Relaxed surfaces of BeSiP2 (Pmc21)

Miller indices refer to the conventional cell with roughly a = 3.6 Å, b = 6.2 Å, c = 6.0 Å. A slab's termination, or an adsorbate's site, needn't be the most stable one. Unless it was free, the lattice is the bulk crystal's, which may come from another functional.

A (010) slab (6 Be, 12 P and 6 Si atoms), relaxed in r2SCAN:
24
Lattice="3.588 0 0 0 5.9552 0 0 0 30.5033" pbc="T T F"
P 0 3.748 6.777
Be 0 5.759 7.348
P 1.794 0.756 7.902
Si 1.794 3.056 7.944
Si 1.794 5.951 10.05
P 1.794 3.691 10.112
Be 0 2.999 11.072
P 0 0.811 11.157
P 0 3.783 13.107
Be 0 0.011 13.191
P 1.794 0.725 14.146
Si 1.794 2.991 14.229
Si 1.794 0.014 16.275
P 1.794 3.702 16.358
Be 0 2.989 17.313
P 0 0.806 17.396
P 0 3.789 19.346
Be 0 0.021 19.431
P 1.794 0.713 20.391
Si 1.794 2.974 20.453
Si 1.794 0.078 22.56
P 1.794 3.734 22.601
Be 0 2.782 23.156
P 0 0.77 23.727
